Relaxed point defects in Ge2TeSe (Pm)

Each is one defect in a periodic cell, named by the atoms that it adds and removes. Nearby atoms may have rearranged, and its site needn't be the most stable one. Unless it was free, the lattice is the bulk crystal's, which may come from another functional.

Cr in place of one Ge atom (CrGe23Se12Te12, charge +2, atomic moments summing to 2 μB), relaxed in HSE06:
48
Lattice="4.7294 -8.0892 -5.8856 4.7294 8.0892 -5.8856 3.3687 0 11.7906" pbc="T T T"
Ge 9.408 0.064 -11.704
Te 8.974 0.045 -8.761
Ge 9.004 0.023 -5.888
Ge 4.749 4.085 -5.892
Ge 4.751 -4.012 -5.84
Se 6.435 -2.044 -5.691
Se 6.422 1.981 -5.706
Se 6.368 -6.085 -5.483
Ge 6.507 -2.021 -3.15
Ge 6.504 2.023 -3.157
Ge 6.509 6.03 -3.149
Cr 6.295 -6.076 -2.934
Te 4.193 -0.035 -2.868
Te 8.477 -0.024 -2.888
Te 4.178 4.01 -2.87
Te 8.467 4.025 -2.867
Te 8.33 -4.174 -2.846
Te 4.209 -4.135 -2.832
Se 5.998 -6.094 0.023
Ge 8.524 -3.985 -0.024
Ge 4.249 -3.939 0.024
Ge 4.238 0.077 0.01
Ge 8.569 0.079 -0.002
Ge 4.228 4.066 0.038
Ge 8.512 4.157 0.014
Se 10.262 -2.038 0.147
Se 1.716 -2.051 0.194
Se 5.953 -2.042 0.163
Se 5.962 1.99 0.201
Se 10.262 2.004 0.154
Se 5.964 6.013 0.235
Ge 6.089 -6.06 2.65
Ge 10.288 -2.078 2.681
Ge 6.056 -2.023 2.708
Ge 6.047 1.993 2.749
Ge 10.284 2.006 2.708
Ge 6.038 6.027 2.805
Te 8.016 -4.051 3.049
Te 8.029 -0.034 3.019
Te 8.015 3.986 3.027
Te 3.555 0.07 3.078
Ge 3.784 0.077 5.941
Ge 8.08 0.062 5.909
Se 5.468 -2 6.103
Se 5.516 1.998 6.076
Ge 5.565 -1.972 8.638
Ge 5.605 2.013 8.611
Te 3.254 -0.043 8.938

Cr in place of one Ge atom (CrGe23Se12Te12, charge -2, atomic moments summing to 3.5 μB), relaxed in HSE06:
48
Lattice="4.7294 -8.0892 -5.8856 4.7294 8.0892 -5.8856 3.3687 0 11.7906" pbc="T T T"
Te 8.974 0.033 -8.703
Ge 8.919 0.093 -5.867
Se 6.432 -2.112 -5.699
Se 6.437 1.927 -5.705
Se 6.42 5.998 -5.715
Cr 6.397 -6.092 -3.214
Ge 6.545 6.096 -3.151
Ge 6.527 -2.026 -3.124
Ge 6.511 2.041 -3.13
Te 4.216 -4.1 -2.819
Te 8.413 -4.115 -2.819
Te 4.198 -0.04 -2.839
Te 8.468 -0.032 -2.837
Te 4.205 4.009 -2.83
Te 8.443 4.022 -2.812
Ge 4.201 -3.97 -0.015
Ge 8.505 -3.966 -0.046
Ge 8.558 0.046 0.001
Ge 4.192 0.064 0.028
Se 1.682 2.025 0.026
Ge 4.207 4.089 0.047
Ge 8.425 4.19 0.023
Se 5.937 -6.116 0.168
Se 5.951 -2.076 0.19
Se 10.295 -2.074 0.176
Se 10.281 1.939 0.198
Se 5.93 1.956 0.206
Se 5.975 5.972 0.23
Ge 6.05 -6.029 2.743
Ge 6.037 -1.977 2.764
Ge 10.35 -2.028 2.759
Ge 6.026 2.03 2.775
Ge 10.347 2.043 2.779
Ge 6.045 6.048 2.813
Te 8.028 -4.054 3.03
Te 3.709 -0.012 3.033
Te 8.02 -0.019 3.047
Te 8.017 3.994 3.072
Ge 8.093 -4.073 5.841
Ge 8.028 -7.905 5.875
Ge 8.057 0.02 5.892
Ge 3.765 0.074 5.87
Ge 8.054 4.132 5.918
Se 5.438 -2.033 6.124
Se 5.51 1.958 6.052
Ge 5.602 2.034 8.636
Ge 5.59 -1.992 8.7
Te 3.274 -0.019 8.904

Fe in place of one Ge atom (FeGe23Se12Te12, atomic moments summing to 3.7 μB), relaxed in r2SCAN+rVV10:
48
Lattice="4.7294 -8.0892 -5.8856 4.7294 8.0892 -5.8856 3.3687 0 11.7906" pbc="T T T"
Te 9.017 0.046 -8.726
Ge 8.987 0.059 -5.859
Se 6.433 -2.076 -5.735
Se 6.424 1.97 -5.689
Fe 6.393 -6.07 -3.22
Ge 6.486 -2.039 -3.167
Ge 6.492 6.067 -3.154
Ge 6.495 2.02 -3.125
Te 4.279 -4.167 -2.827
Te 8.339 -4.17 -2.834
Te 4.173 -0.054 -2.844
Te 8.472 -0.057 -2.845
Te 4.194 4.015 -2.84
Te 8.456 4.02 -2.833
Ge 4.275 -3.967 0.013
Ge 8.501 -3.96 -0.024
Ge 4.191 0.102 0.028
Ge 8.573 0.064 0.011
Ge 4.213 4.108 0.04
Ge 8.48 4.176 0.038
Se 5.986 -6.115 0.179
Se 1.705 -2.084 0.166
Se 5.974 -2.058 0.177
Se 10.276 -2.053 0.161
Se 1.669 1.988 0.15
Se 5.924 1.982 0.204
Se 10.279 1.973 0.176
Se 5.978 6.007 0.234
Ge 6.039 -6.043 2.745
Ge 6.061 -2.014 2.73
Ge 10.334 -2.019 2.736
Ge 10.34 2.003 2.738
Ge 5.997 2.007 2.771
Ge 6.038 6.033 2.826
Te 8.025 -4.055 3.028
Te 8.016 -0.019 3.049
Te 3.591 0.061 3.054
Te 8.005 3.966 3.066
Ge 8.054 -7.994 5.889
Ge 8.103 -4.017 5.88
Ge 3.762 0.112 5.904
Ge 8.062 0.072 5.904
Ge 8.078 4.115 5.921
Se 5.452 -2.017 6.099
Se 5.511 1.992 6.065
Ge 5.574 2.032 8.64
Ge 5.556 -2.009 8.663
Te 3.289 -0.046 8.918

Fe in place of one Ge atom (FeGe23Se12Te12, charge +2, atomic moments summing to 3.7 μB), relaxed in r2SCAN+rVV10:
48
Lattice="4.7294 -8.0892 -5.8856 4.7294 8.0892 -5.8856 3.3687 0 11.7906" pbc="T T T"
Te 9.005 0.047 -8.756
Ge 4.76 -4.025 -5.889
Ge 9.008 0.056 -5.861
Se 6.442 -2.057 -5.707
Se 6.43 1.974 -5.702
Fe 6.35 -6.084 -3.197
Ge 6.494 -2.052 -3.153
Ge 6.504 2.022 -3.159
Ge 6.465 6.07 -3.171
Te 8.459 -0.051 -2.864
Te 4.295 -4.186 -2.834
Te 8.304 -4.194 -2.846
Te 4.184 -0.045 -2.844
Te 4.196 4.015 -2.837
Te 8.444 4.033 -2.842
Ge 4.283 -3.982 0.031
Ge 8.514 -3.986 -0.009
Ge 12.778 0.044 0.024
Ge 4.221 0.094 0.013
Ge 8.56 0.09 0.006
Ge 4.244 4.084 0.039
Ge 8.495 4.173 0.023
Se 5.995 -6.091 0.201
Se 1.691 -2.058 0.167
Se 5.966 -2.046 0.158
Se 10.265 -2.049 0.157
Se 1.659 1.986 0.196
Se 5.965 1.987 0.2
Se 10.258 2.012 0.172
Se 5.981 6.025 0.238
Ge 6.045 -1.997 2.695
Ge 10.309 -2.041 2.712
Ge 10.311 2.003 2.722
Ge 6.036 -6.05 2.755
Ge 6.013 2.007 2.758
Ge 6.024 6.032 2.818
Te 8.01 -4.041 3.036
Te 8.022 -0.023 3.04
Te 3.524 0.111 3.086
Te 8.017 3.989 3.05
Ge 3.783 0.091 5.931
Ge 8.084 0.054 5.91
Ge 8.082 4.087 5.897
Se 5.47 -1.997 6.106
Se 5.515 2.004 6.109
Ge 5.589 -2.024 8.646
Ge 5.588 2.021 8.656
Te 3.274 -0.056 8.925

Fe in place of one Ge atom (FeGe23Se12Te12, charge -2, atomic moments summing to 2.3 μB), relaxed in r2SCAN+rVV10:
48
Lattice="4.7294 -8.0892 -5.8856 4.7294 8.0892 -5.8856 3.3687 0 11.7906" pbc="T T T"
Te 8.917 0.011 -9.164
Se 6.617 5.57 -6.053
Ge 9.037 0.044 -5.79
Se 6.3 1.931 -5.757
Se 6.275 -1.987 -5.663
Ge 6.462 6.296 -3.484
Ge 6.481 2.076 -3.171
Ge 6.416 -1.99 -3.095
Ge 6.598 -5.958 -3
Te 4.195 -4.149 -2.891
Te 8.5 -3.997 -2.854
Te 8.427 -0.033 -2.948
Te 8.482 3.979 -2.892
Te 4.2 4.083 -2.882
Te 4.176 -0.012 -2.724
Ge 8.322 3.89 -0.009
Ge 4.354 4.212 0.035
Ge 4.339 -4.141 0.051
Ge 8.271 -3.849 0.073
Se 6.031 -2.254 0.144
Ge 8.384 0.068 0.062
Se 10.077 1.955 0.146
Se 6.109 2.259 0.065
Se 10.052 -2.006 0.2
Ge 3.452 0.135 0.183
Se 6.074 -6.235 0.305
Fe 1.031 -0.33 0.279
Se 1.805 2.029 0.333
Se 6.023 6.174 0.287
Ge 6.057 2.105 2.633
Ge 6.05 -2.054 2.713
Ge 10.337 -1.937 2.748
Ge 10.288 1.999 2.704
Ge 6.085 -6.071 2.887
Ge 6.139 6.163 2.927
Te 7.94 -0.024 3.025
Te 8.025 4.027 3.02
Te 8.025 -4.074 3.055
Te 3.785 -0.019 3.257
Ge 8.02 3.91 5.86
Ge 7.872 -3.736 5.989
Se 5.68 -2.102 6.026
Ge 3.937 -0.01 6.031
Ge 7.82 0.049 6.024
Se 5.563 1.943 6.122
Ge 5.628 -1.992 8.66
Ge 5.586 2.064 8.671
Te 3.331 -0.026 9.458

Fe in place of one Ge atom (FeGe23Se12Te12, charge -4), relaxed in r2SCAN+rVV10:
48
Lattice="4.7294 -8.0892 -5.8856 4.7294 8.0892 -5.8856 3.3687 0 11.7906" pbc="T T T"
Te 8.993 0.032 -8.688
Ge 4.765 0.11 -5.816
Ge 8.881 0.197 -5.822
Se 6.719 1.759 -5.684
Se 6.327 -1.991 -5.645
Ge 6.42 -5.975 -3.324
Ge 6.413 -1.981 -3.036
Ge 6.418 1.946 -3.045
Te 4.253 -4.063 -2.874
Te 4.196 0.038 -2.867
Te 8.497 4.023 -2.927
Te 4.219 4.059 -2.92
Te 8.445 -4.027 -2.843
Ge 6.568 6.113 -2.758
Te 8.502 -0.03 -2.718
Se 6.459 6.121 -0.215
Se 1.647 -2.048 -0.067
Ge 8.641 -3.979 0.021
Ge 4.129 -3.82 0.024
Ge 4.187 0.054 0.044
Se 1.987 2.237 -0.038
Ge 4.068 3.798 0.036
Ge 8.532 4.194 0.002
Se 10.351 -1.884 0.143
Ge 8.534 0.169 0.115
Se 5.921 -1.982 0.212
Se 5.901 1.958 0.186
Se 5.856 -6.008 0.253
Se 10.29 1.969 0.278
Ge 10.393 -1.944 2.735
Ge 5.985 -6.003 2.8
Ge 10.378 2.059 2.806
Ge 5.925 6.049 2.807
Ge 5.914 -1.961 2.911
Te 8.016 3.982 2.927
Te 8.005 -4.006 3.01
Te 3.752 0.05 3.021
Te 7.996 0.033 3.105
Ge 5.971 2.052 3.178
Fe 7.413 5.921 4.544
Ge 7.976 -3.864 5.89
Se 5.601 -2.102 5.922
Se 5.619 2.228 5.932
Ge 7.98 4.102 5.879
Ge 3.642 -0.261 6.008
Ge 5.598 2.102 8.808
Te 3.278 0.031 9.05
Ge 5.208 -1.969 9.248

Fe in place of one Ge atom (FeGe23Se12Te12, charge -3, atomic moments summing to 1.5 μB), relaxed in r2SCAN+rVV10:
48
Lattice="4.7294 -8.0892 -5.8856 4.7294 8.0892 -5.8856 3.3687 0 11.7906" pbc="T T T"
Te 8.957 0.034 -8.744
Ge 8.881 0.186 -5.862
Ge 4.748 0.101 -5.803
Se 6.687 1.772 -5.688
Se 6.339 -2.007 -5.638
Ge 6.481 -6.007 -3.307
Ge 6.447 -1.999 -3.058
Ge 6.505 2.017 -3.068
Te 4.229 -4.067 -2.859
Te 8.472 -4.026 -2.855
Te 4.21 4.035 -2.894
Te 8.481 4.025 -2.905
Te 4.179 0.014 -2.832
Ge 6.518 6.135 -2.77
Te 8.487 -0.029 -2.72
Se 1.753 -2.083 -0.175
Se 6.404 6.134 -0.237
Ge 8.59 -4.093 0.004
Ge 4.092 -3.815 0.025
Se 1.971 2.235 -0.026
Ge 4.089 3.808 0.016
Ge 8.489 4.218 0.017
Ge 4.222 0.076 0.056
Ge 8.415 0.221 0.116
Se 5.857 -6.034 0.245
Se 5.912 -1.987 0.239
Se 10.165 -1.951 0.232
Se 5.938 1.963 0.16
Se 10.215 1.983 0.27
Ge 5.994 -6.062 2.777
Ge 10.359 -1.966 2.812
Ge 10.341 2.064 2.788
Ge 5.944 6.115 2.826
Ge 5.977 -1.965 2.869
Te 7.997 -4.034 3.013
Te 3.752 0.036 3.02
Te 8.003 4.025 2.974
Te 7.994 0.022 3.123
Ge 6.004 2.082 3.201
Fe 7.348 6.078 4.74
Ge 8.013 -3.895 5.884
Se 5.646 2.161 5.909
Ge 8.055 4.145 5.923
Se 5.56 -2.082 5.979
Ge 3.636 -0.227 5.953
Ge 5.583 2.071 8.846
Ge 5.491 -1.958 9.026
Te 3.336 0.017 9.003

Fe in place of one Ge atom (FeGe23Se12Te12, charge -1, atomic moments summing to 3 μB), relaxed in r2SCAN+rVV10:
48
Lattice="4.7294 -8.0892 -5.8856 4.7294 8.0892 -5.8856 3.3687 0 11.7906" pbc="T T T"
Te 8.978 -0.02 -9.15
Ge 9.032 0.061 -5.847
Se 6.302 -1.989 -5.677
Se 6.316 1.99 -5.735
Se 6.544 5.771 -5.697
Se 6.51 -5.909 -5.613
Ge 6.457 2.049 -3.154
Ge 6.45 -1.987 -3.108
Ge 6.524 6.033 -3.107
Ge 6.574 -5.967 -3.044
Te 8.42 -0.013 -2.953
Te 4.203 -4.119 -2.859
Te 8.501 -4 -2.865
Te 4.175 -0.01 -2.76
Te 8.464 3.972 -2.828
Te 4.183 4.056 -2.843
Ge 4.348 -4.109 0.031
Ge 8.304 -3.831 0.027
Ge 8.403 0.066 0
Ge 3.356 0.162 0.042
Ge 8.306 3.874 0.025
Ge 4.36 4.201 0.038
Se 6.053 -2.235 0.105
Fe 0.822 -0.092 0.073
Se 6.097 2.232 0.113
Se 10.094 -1.986 0.178
Se 10.094 1.968 0.153
Se 6.039 6.174 0.243
Se 6.045 -6.186 0.261
Ge 6.046 -2.046 2.659
Ge 10.359 -1.936 2.728
Ge 10.341 1.985 2.71
Ge 6.05 2.088 2.667
Ge 6.124 -6.068 2.85
Ge 6.132 6.123 2.86
Te 8.04 -4.056 3.043
Te 7.961 -0.021 3.023
Te 3.783 -0.04 3.063
Te 8.05 4.035 3.06
Ge 3.935 -0.002 5.883
Ge 8 3.954 5.919
Ge 7.937 -3.772 5.96
Ge 7.851 0.079 5.966
Se 5.592 1.951 6.027
Se 5.62 -2.041 6.056
Ge 5.621 -1.998 8.611
Ge 5.594 2.027 8.564
Te 3.369 -0.013 9.209

Fe in place of one Ge atom (FeGe23Se12Te12, charge +1, atomic moments summing to 4.4 μB), loosely relaxed in r2SCAN+rVV10:
48
Lattice="4.7294 -8.0892 -5.8856 4.7294 8.0892 -5.8856 3.3687 0 11.7906" pbc="T T T"
Te 9.019 0.054 -8.759
Ge 4.743 -4.023 -5.883
Ge 9.008 0.074 -5.855
Se 6.43 -2.065 -5.721
Se 6.424 1.969 -5.714
Fe 6.379 -6.108 -3.211
Ge 6.484 -2.034 -3.157
Ge 6.496 2.021 -3.154
Ge 6.483 6.058 -3.163
Te 8.462 -0.062 -2.865
Te 4.178 -0.044 -2.85
Te 4.26 -4.153 -2.846
Te 8.309 -4.166 -2.808
Te 4.198 4.019 -2.841
Te 8.451 4.029 -2.843
Ge 4.286 -3.976 0.028
Ge 8.53 -3.964 0.007
Ge 12.769 0.033 0.02
Ge 4.214 0.091 0.015
Ge 8.57 0.081 0.016
Ge 4.221 4.087 0.043
Ge 8.476 4.184 0.023
Se 6.006 -6.088 0.203
Se 1.696 -2.069 0.165
Se 5.963 -2.046 0.171
Se 10.29 -2.037 0.162
Se 1.651 1.987 0.192
Se 5.95 1.985 0.194
Se 10.258 2.002 0.167
Se 5.97 6.013 0.232
Ge 6.058 -2.026 2.728
Ge 10.318 -2.044 2.729
Ge 10.323 2.004 2.723
Ge 6.057 -6.047 2.774
Ge 6.006 2.005 2.757
Ge 6.037 6.049 2.819
Te 8.026 -4.054 3.046
Te 8.007 -0.025 3.034
Te 3.581 0.052 3.072
Te 8.009 3.985 3.051
Ge 3.777 0.101 5.933
Ge 8.066 0.062 5.906
Ge 8.08 4.092 5.9
Se 5.455 -2.007 6.082
Se 5.52 2.002 6.075
Ge 5.565 -2.006 8.643
Ge 5.574 2.027 8.634
Te 3.282 -0.047 8.93

Fe in place of one Ge atom (FeGe23Se12Te12, charge +4, atomic moments summing to 3.6 μB), relaxed in r2SCAN+rVV10:
48
Lattice="4.7294 -8.0892 -5.8856 4.7294 8.0892 -5.8856 3.3687 0 11.7906" pbc="T T T"
Te 8.996 0.096 -8.753
Ge 4.792 -4.023 -5.9
Ge 4.764 0.042 -5.879
Ge 9.016 0.063 -5.87
Se 6.496 -2.045 -5.716
Se 6.442 2.005 -5.679
Se 6.384 6.052 -5.691
Fe 6.291 -6.061 -3.243
Ge 6.54 -2.064 -3.188
Ge 6.431 6.037 -3.168
Ge 6.508 2.028 -3.148
Te 8.289 -4.242 -2.865
Te 8.489 0.011 -2.865
Te 4.337 -4.163 -2.812
Te 4.212 -0.06 -2.837
Te 4.151 3.993 -2.839
Te 8.429 4.079 -2.832
Ge 4.307 -3.97 0.047
Ge 8.547 -4.035 -0.02
Ge 12.737 0.014 0.042
Ge 4.244 0.06 0.023
Ge 8.555 0.086 -0.01
Ge 8.491 4.179 0.025
Se 10.271 -2.047 0.133
Ge 4.258 4.058 0.054
Se 6.002 -6.053 0.235
Se 5.993 -2.029 0.166
Se 1.648 1.979 0.172
Se 5.995 1.985 0.216
Se 10.23 2.046 0.179
Se 5.965 6.034 0.224
Ge 10.293 -2.052 2.662
Ge 6.067 -1.982 2.688
Ge 10.288 2.009 2.704
Ge 6.046 -6.047 2.753
Ge 6.047 1.977 2.762
Ge 5.978 5.998 2.797
Te 8.046 -3.981 3.022
Te 8.095 0.002 3.052
Te 3.411 0.091 3.082
Te 7.958 3.984 3.061
Ge 8.064 4.061 5.921
Ge 3.772 0.06 5.955
Se 5.475 -1.971 6.127
Se 5.526 1.988 6.105
Ge 5.607 -2.012 8.653
Ge 5.6 1.969 8.651
Te 3.192 -0.083 8.932

Fe in place of one Ge atom (FeGe23Se12Te12, charge +3, atomic moments summing to 3 μB), relaxed in r2SCAN+rVV10:
48
Lattice="4.7294 -8.0892 -5.8856 4.7294 8.0892 -5.8856 3.3687 0 11.7906" pbc="T T T"
Te 8.992 0.068 -8.755
Ge 4.783 -4.036 -5.892
Ge 4.725 0.043 -5.877
Ge 9.018 0.056 -5.868
Se 6.458 -2.042 -5.707
Se 6.428 1.984 -5.697
Fe 6.325 -6.084 -3.204
Ge 6.501 -2.054 -3.161
Ge 6.49 2.019 -3.154
Ge 6.45 6.058 -3.173
Te 8.295 -4.21 -2.854
Te 4.187 -0.048 -2.856
Te 8.452 -0.037 -2.869
Te 4.279 -4.2 -2.829
Te 4.18 4.012 -2.844
Te 8.421 4.041 -2.845
Ge 4.284 -3.979 0.04
Ge 8.535 -4.008 -0.018
Ge 12.767 0.025 0.026
Ge 4.234 0.075 0.001
Ge 8.562 0.084 0.011
Ge 4.254 4.066 0.044
Ge 8.491 4.175 0.023
Se 5.999 -6.063 0.23
Se 1.68 -2.044 0.177
Se 5.967 -2.041 0.155
Se 10.272 -2.033 0.155
Se 1.656 1.98 0.193
Se 5.975 1.996 0.204
Se 10.243 2.032 0.175
Se 5.973 6.033 0.24
Ge 6.039 -1.994 2.694
Ge 10.307 -2.048 2.697
Ge 10.29 1.999 2.717
Ge 6.055 -6.065 2.769
Ge 6.031 1.999 2.757
Ge 6.004 6.017 2.816
Te 8.014 -4.021 3.037
Te 8.028 -0.029 3.038
Te 3.489 0.109 3.068
Te 8 3.996 3.051
Ge 3.782 0.082 5.933
Ge 8.086 4.064 5.901
Se 5.466 -1.979 6.109
Se 5.526 2.005 6.101
Ge 5.592 -2.021 8.644
Ge 5.579 2.012 8.651
Te 3.249 -0.076 8.93

Fe in place of one Ge atom (FeGe23Se12Te12, charge +1, atomic moments summing to 4.4 μB), relaxed in HSE06:
48
Lattice="4.7294 -8.0892 -5.8856 4.7294 8.0892 -5.8856 3.3687 0 11.7906" pbc="T T T"
Te 9.015 0.068 -8.742
Ge 9.009 0.065 -5.861
Se 6.433 -2.067 -5.696
Se 6.414 1.975 -5.706
Fe 6.402 -6.099 -3.215
Ge 6.504 -2.046 -3.154
Ge 6.49 2.02 -3.151
Ge 6.515 6.049 -3.154
Te 4.186 -0.04 -2.852
Te 8.451 -0.03 -2.855
Te 8.341 -4.162 -2.821
Te 4.223 -4.123 -2.826
Te 4.177 4.006 -2.847
Te 8.448 4.016 -2.837
Ge 4.262 -3.972 0.038
Ge 8.519 -3.973 -0.012
Ge 4.22 0.092 0.014
Ge 8.563 0.08 0.018
Ge 12.778 0.056 0.009
Ge 8.495 4.172 0.026
Se 1.644 1.988 0.133
Ge 4.225 4.096 0.05
Se 5.991 -6.081 0.192
Se 1.698 -2.059 0.184
Se 5.949 -2.052 0.183
Se 10.263 -2.039 0.162
Se 5.947 1.995 0.209
Se 10.255 1.999 0.184
Se 5.97 6.015 0.236
Ge 6.057 -6.044 2.743
Ge 6.03 -2.021 2.731
Ge 10.321 -2.046 2.712
Ge 10.32 2.01 2.733
Ge 6.029 1.991 2.758
Ge 6.035 6.041 2.816
Te 8.021 -4.031 3.049
Te 3.619 0.027 3.048
Te 8.005 -0.035 3.033
Te 8.007 3.991 3.048
Ge 8.109 -4.036 5.888
Ge 3.784 0.085 5.904
Ge 8.072 0.06 5.92
Ge 8.086 4.094 5.904
Se 5.461 -2.012 6.108
Se 5.517 1.995 6.08
Ge 5.585 2.003 8.642
Ge 5.572 -2.005 8.662
Te 3.263 -0.043 8.91

Fe in place of one Ge atom (FeGe23Se12Te12, atomic moments summing to 3.7 μB), relaxed in HSE06:
48
Lattice="4.7294 -8.0892 -5.8856 4.7294 8.0892 -5.8856 3.3687 0 11.7906" pbc="T T T"
Te 8.995 0.025 -8.734
Ge 8.987 0.058 -5.857
Se 6.424 -2.074 -5.727
Se 6.418 1.974 -5.688
Fe 6.404 -6.077 -3.208
Ge 6.491 -2.039 -3.167
Ge 6.501 6.062 -3.153
Ge 6.502 2.02 -3.13
Te 4.259 -4.149 -2.822
Te 8.362 -4.139 -2.836
Te 4.173 -0.051 -2.846
Te 8.464 -0.057 -2.849
Te 4.191 4.009 -2.849
Te 8.451 4.017 -2.837
Ge 4.272 -3.964 0.02
Ge 8.505 -3.964 -0.026
Ge 4.195 0.101 0.033
Ge 8.573 0.071 0.011
Ge 4.218 4.107 0.045
Ge 8.486 4.17 0.04
Se 1.66 1.996 0.125
Se 5.976 -6.113 0.184
Se 1.704 -2.08 0.171
Se 5.967 -2.056 0.182
Se 10.263 -2.054 0.161
Se 5.921 1.983 0.209
Se 10.272 1.979 0.183
Se 5.972 6.008 0.239
Ge 6.033 -6.045 2.742
Ge 6.07 -2.024 2.73
Ge 10.328 -2.04 2.726
Ge 10.349 2.006 2.741
Ge 6.004 2.008 2.771
Ge 6.053 6.043 2.82
Te 8.022 -4.066 3.03
Te 8.014 -0.023 3.041
Te 3.61 0.027 3.056
Te 8.005 3.969 3.055
Ge 8.056 -7.994 5.886
Ge 8.097 -4.014 5.882
Ge 3.769 0.109 5.907
Ge 8.066 0.072 5.91
Ge 8.083 4.118 5.922
Se 5.447 -2.017 6.107
Se 5.508 1.991 6.065
Ge 5.59 2.026 8.634
Ge 5.551 -1.989 8.665
Te 3.289 -0.036 8.913

Fe in place of one Ge atom (FeGe23Se12Te12, charge -1, atomic moments summing to 2.9 μB), relaxed in HSE06:
48
Lattice="4.7294 -8.0892 -5.8856 4.7294 8.0892 -5.8856 3.3687 0 11.7906" pbc="T T T"
Te 9.016 0.059 -8.723
Ge 8.976 0.07 -5.869
Se 6.426 -2.088 -5.727
Se 6.416 1.973 -5.688
Fe 6.496 -6.1 -3.319
Ge 6.507 -2.05 -3.166
Ge 6.491 2.017 -3.125
Ge 6.526 6.071 -3.138
Te 8.352 -4.15 -2.828
Te 4.24 -4.139 -2.821
Te 4.175 -0.053 -2.835
Te 8.451 -0.049 -2.83
Te 4.19 4.015 -2.836
Te 8.437 4.007 -2.812
Ge 4.251 -3.968 -0.006
Ge 8.504 -3.952 -0.032
Ge 4.175 0.117 0.041
Ge 8.569 0.065 0.017
Ge 8.484 4.165 0.045
Se 1.693 1.998 0.051
Ge 4.213 4.115 0.063
Se 5.959 -6.105 0.181
Se 1.698 -2.067 0.182
Se 5.953 -2.057 0.177
Se 10.269 -2.038 0.18
Se 5.908 1.992 0.218
Se 10.268 1.975 0.199
Se 5.974 6.006 0.243
Ge 6.033 -6.05 2.74
Ge 6.021 -2.01 2.733
Ge 10.352 -1.991 2.762
Ge 5.985 2.012 2.782
Ge 10.34 2.013 2.764
Ge 6.037 6.041 2.83
Te 8.009 -4.062 3.018
Te 3.651 0.002 3.041
Te 7.99 -0.024 3.055
Te 7.99 3.972 3.07
Ge 8.121 -4.064 5.84
Ge 8.081 -7.953 5.863
Ge 3.786 0.082 5.882
Ge 8.065 0.064 5.91
Ge 8.076 4.132 5.928
Se 5.461 -2.038 6.114
Se 5.509 1.982 6.067
Ge 5.583 -2.035 8.686
Ge 5.577 2.024 8.656
Te 3.269 -0.04 8.896

Fe in place of one Ge atom (FeGe23Se12Te12, charge +2, atomic moments summing to 3.7 μB), relaxed in HSE06:
48
Lattice="4.7294 -8.0892 -5.8856 4.7294 8.0892 -5.8856 3.3687 0 11.7906" pbc="T T T"
Te 9.021 0.063 -8.749
Ge 4.755 -4.024 -5.917
Ge 9.013 0.052 -5.9
Ge 4.724 4.095 -5.879
Se 6.448 -2.05 -5.693
Se 6.413 1.977 -5.694
Fe 6.366 -6.086 -3.215
Ge 6.517 -2.062 -3.166
Ge 6.482 2.018 -3.156
Ge 6.517 6.04 -3.161
Te 8.463 -0.01 -2.855
Te 4.147 3.991 -2.852
Te 8.327 -4.183 -2.824
Te 4.242 -4.117 -2.826
Te 4.194 -0.035 -2.839
Te 8.465 4.016 -2.828
Ge 4.247 -3.978 0.032
Ge 8.511 -3.981 -0.009
Ge 4.225 0.11 0.017
Ge 8.561 0.085 0.009
Ge 8.51 4.166 0.03
Se 10.247 -2.05 0.148
Se 1.64 1.993 0.137
Ge 4.236 4.093 0.052
Se 5.989 -6.078 0.18
Se 1.706 -2.046 0.191
Se 5.929 -2.046 0.182
Se 5.973 2.004 0.221
Se 10.264 2.007 0.193
Se 5.973 6.017 0.236
Ge 6.054 -6.049 2.712
Ge 6.002 -2.013 2.711
Ge 10.296 -2.049 2.685
Ge 10.311 1.999 2.733
Ge 6.054 1.992 2.76
Ge 6.024 6.03 2.813
Te 8.017 -4.011 3.047
Te 8.009 -0.04 3.048
Te 3.584 0.056 3.068
Te 8.024 4.013 3.057
Ge 8.043 -8.021 5.9
Ge 3.803 0.061 5.937
Ge 8.072 0.062 5.92
Se 5.482 -2.013 6.119
Se 5.515 1.994 6.099
Ge 5.589 1.964 8.646
Ge 5.587 -2.022 8.658
Te 3.241 -0.049 8.924

Fe in place of one Ge atom (FeGe23Se12Te12, charge +4, atomic moments summing to 3.7 μB), relaxed in HSE06:
48
Lattice="4.7294 -8.0892 -5.8856 4.7294 8.0892 -5.8856 3.3687 0 11.7906" pbc="T T T"
Te 8.973 0.069 -8.76
Ge 4.812 -4.048 -5.936
Ge 4.782 0.031 -5.863
Ge 9.007 0.048 -5.887
Se 6.515 -2.04 -5.696
Se 6.432 2.027 -5.674
Se 6.356 6.064 -5.677
Fe 6.349 -6.08 -3.25
Ge 6.565 -2.062 -3.176
Ge 6.493 2.018 -3.153
Ge 6.435 6.026 -3.168
Te 8.351 -4.199 -2.864
Te 8.479 0.03 -2.85
Te 4.124 3.981 -2.856
Te 4.305 -4.129 -2.808
Te 4.2 -0.052 -2.849
Te 8.389 4.047 -2.807
Ge 4.312 -3.981 0.03
Ge 8.553 -4.039 -0.017
Ge 4.246 0.069 0.018
Ge 8.569 0.078 0.01
Ge 12.742 0.068 0.007
Se 10.259 -2.045 0.134
Se 1.658 1.977 0.118
Ge 4.247 4.069 0.057
Ge 8.488 4.171 0.062
Se 5.998 -6.066 0.195
Se 5.998 -2.017 0.178
Se 5.973 2.002 0.23
Se 10.247 2.056 0.205
Se 5.944 6.04 0.245
Ge 6.073 -6.055 2.719
Ge 10.299 -2.063 2.663
Ge 6.088 -1.986 2.691
Ge 10.32 1.996 2.732
Ge 6.041 1.992 2.763
Ge 5.971 6.016 2.808
Te 8.048 -3.987 3.038
Te 3.477 0.014 3.05
Te 8.073 0.003 3.07
Te 7.922 4.005 3.072
Ge 3.77 0.06 5.937
Ge 8.042 4.079 5.934
Se 5.471 -1.978 6.142
Se 5.523 1.982 6.092
Ge 5.572 1.965 8.641
Ge 5.61 -2.025 8.662
Te 3.17 -0.065 8.919
